Relaxed structures: Pm-3m Ni3Si(111) on Cmcm YSi(010)

3 cells of Ni3Si(111) on 4 of YSi(010), with [11-2] along [100]; the film is strained by +4.6% and +1.0% in the plane and −1.6% along its normal. The learned potential PET-MAD placed the film on the substrate, for up to three pairs of terminations. DFT then relaxed up to 6 Å on each side of the interface, with the rest of the substrate held and the rest of the film rigid, and the same atoms of each slab alone.

The interface (54 Ni, 42 Si and 24 Y atoms), relaxed in r2SCAN+rVV10:
120
Lattice="0 8.5524 0 -7.6737 -4.2762 0 0 0 38.4" pbc="T T F"
Y -4.804 0.006 6.528
Y -0.968 0.006 6.528
Y -4.804 4.282 6.528
Y -0.968 4.282 6.528
Si -6.722 -2.134 7.13
Si -6.722 2.142 7.13
Si -2.885 2.142 7.13
Si -2.885 6.419 7.13
Si -4.801 -2.136 8.707
Si -4.801 2.14 8.707
Si -0.965 2.14 8.707
Si -0.965 6.416 8.707
Y -6.717 0 9.415
Y -2.881 0 9.415
Y -6.717 4.276 9.415
Y -2.881 4.276 9.415
Y -4.796 -2.138 11.709
Y -4.796 2.138 11.709
Y -0.959 2.138 11.709
Y -0.959 6.414 11.709
Si -6.715 0 12.389
Si -2.878 0 12.389
Si -6.715 4.276 12.389
Si -2.878 4.276 12.389
Si -4.796 0 13.984
Si -0.959 0 13.984
Si -4.796 4.276 13.984
Si -0.959 4.276 13.984
Y -6.715 -2.138 14.664
Y -6.715 2.138 14.664
Y -2.878 2.138 14.664
Y -2.878 6.414 14.664
Y -4.791 -0.003 16.971
Y -0.973 0 16.965
Y -4.78 4.279 16.964
Y -0.96 4.271 16.972
Si -6.713 -2.153 17.598
Si -6.711 2.14 17.608
Si -2.879 2.139 17.683
Si -2.874 6.416 17.685
Si -4.825 -2.143 19.25
Si -4.809 2.146 19.209
Si -0.927 2.133 19.249
Si -0.939 6.418 19.205
Y -6.712 -0.036 19.855
Y -2.913 0.008 19.909
Y -6.715 4.27 19.863
Y -2.835 4.29 19.901
Ni -5.226 2.309 21.501
Ni -0.523 6.593 21.496
Ni -5.403 -2.278 21.568
Ni -0.338 2.009 21.568
Ni -2.817 2.188 22.036
Ni -2.933 6.456 22.043
Ni -4.455 -0.008 22.189
Ni -1.318 4.284 22.197
Si -1.43 0.122 22.305
Si -4.283 4.398 22.311
Si -6.718 0.806 22.429
Ni -6.699 4.201 22.431
Ni -6.711 -1.188 23.588
Si -4.128 -1.359 24.002
Ni -2.91 0.794 24.035
Si -1.63 2.914 24.001
Ni -4.196 2.959 24.004
Ni -1.553 7.236 24.001
Ni -0.3 1.005 24.12
Ni -2.835 5.079 24.056
Ni -5.438 5.278 24.117
Ni -5.382 0.914 24.206
Si -6.718 2.876 24.212
Ni -0.369 5.186 24.21
Ni -5.47 -0.767 25.924
Ni -0.292 3.499 25.919
Ni -2.904 -0.686 25.976
Ni -1.647 1.448 26.048
Ni -5.433 3.62 26.011
Ni -2.857 3.593 25.984
Ni -0.328 7.9 26.015
Si -6.708 -2.809 26.101
Ni -6.715 1.431 26.123
Si -4.109 1.486 26.104
Ni -4.116 5.726 26.055
Si -1.639 5.763 26.107
Ni -5.432 -2.103 27.995
Si -6.712 0.035 27.979
Ni -4.156 0.033 27.994
Si -1.596 0.035 27.979
Ni -5.436 2.174 27.992
Ni -2.874 2.173 27.995
Ni -0.32 2.174 27.992
Ni -6.714 4.309 27.994
Si -4.154 4.311 27.979
Ni -1.598 4.309 27.994
Ni -0.316 6.449 27.995
Ni -2.878 6.45 27.992
Ni -6.715 -1.407 29.933
Ni -5.441 0.725 29.929
Ni -2.876 0.725 29.934
Ni -0.325 0.725 29.929
Ni -4.157 2.87 29.933
Ni -5.434 5.001 29.934
Ni -2.883 5.001 29.929
Ni -0.318 5.001 29.934
Ni -1.599 7.146 29.933
Si -4.151 -1.412 29.966
Si -6.708 2.864 29.966
Si -1.593 2.864 29.966
Si -6.717 -2.856 31.854
Ni -5.401 -0.741 31.868
Ni -2.903 -0.738 31.873
Ni -6.71 1.428 31.871
Si -4.159 1.421 31.854
Ni -1.594 1.428 31.871
Ni -5.461 3.538 31.873
Ni -2.843 3.535 31.868
Ni -0.345 3.538 31.873
Ni -4.152 5.704 31.871
Si -1.601 5.697 31.854
Ni -0.285 7.811 31.868

The strained slab of Pm-3m Ni3Si(111) alone (54 Ni and 18 Si atoms), relaxed in r2SCAN+rVV10:
72
Lattice="0 8.5524 0 -7.6737 -4.2762 0 0 0 23.04" pbc="T T F"
Ni -5.407 -2.047 6.649
Ni -4.159 0.081 6.649
Ni -2.85 2.229 6.648
Ni -6.718 4.358 6.649
Ni -1.603 4.358 6.649
Ni -0.291 6.505 6.648
Si -6.701 0.08 6.655
Si -1.585 0.08 6.654
Ni -5.452 2.241 6.65
Ni -0.337 2.241 6.65
Si -4.143 4.357 6.654
Ni -2.894 6.518 6.65
Ni -6.706 -1.379 8.586
Si -4.155 -1.373 8.56
Ni -5.425 0.773 8.588
Ni -2.878 0.763 8.584
Ni -0.309 0.773 8.588
Si -6.713 2.903 8.56
Ni -4.148 2.897 8.585
Si -1.597 2.903 8.56
Ni -5.437 5.039 8.584
Ni -0.321 5.039 8.584
Ni -2.868 5.05 8.588
Ni -1.59 7.173 8.585
Ni -5.429 -0.683 10.536
Ni -2.88 -0.687 10.533
Ni -6.715 1.457 10.534
Ni -1.599 1.456 10.534
Ni -5.437 3.589 10.533
Ni -2.871 3.593 10.536
Ni -0.322 3.589 10.533
Ni -4.157 5.733 10.534
Ni -0.313 7.869 10.536
Si -6.71 -2.819 10.551
Si -4.152 1.458 10.551
Si -1.594 5.734 10.551
Ni -5.432 -2.13 12.499
Si -6.712 0.009 12.484
Ni -4.156 0.007 12.499
Si -1.596 0.009 12.484
Ni -5.436 2.148 12.497
Ni -2.874 2.147 12.499
Ni -0.32 2.148 12.497
Ni -6.714 4.283 12.499
Si -4.154 4.285 12.484
Ni -1.598 4.283 12.499
Ni -2.878 6.425 12.497
Ni -0.316 6.423 12.499
Ni -6.715 -1.433 14.437
Ni -5.441 0.699 14.434
Ni -2.877 0.699 14.438
Ni -0.326 0.699 14.434
Ni -4.158 2.844 14.437
Ni -5.434 4.975 14.438
Ni -2.884 4.975 14.434
Ni -0.319 4.975 14.438
Ni -1.6 7.12 14.437
Si -4.151 -1.438 14.47
Si -6.709 2.838 14.47
Si -1.593 2.838 14.47
Si -6.717 -2.882 16.358
Ni -5.401 -0.767 16.372
Ni -2.904 -0.764 16.377
Ni -6.71 1.402 16.375
Si -4.16 1.395 16.358
Ni -1.594 1.402 16.375
Ni -5.461 3.512 16.377
Ni -2.843 3.509 16.372
Ni -0.346 3.512 16.377
Ni -4.152 5.678 16.375
Si -1.602 5.671 16.358
Ni -0.285 7.785 16.372
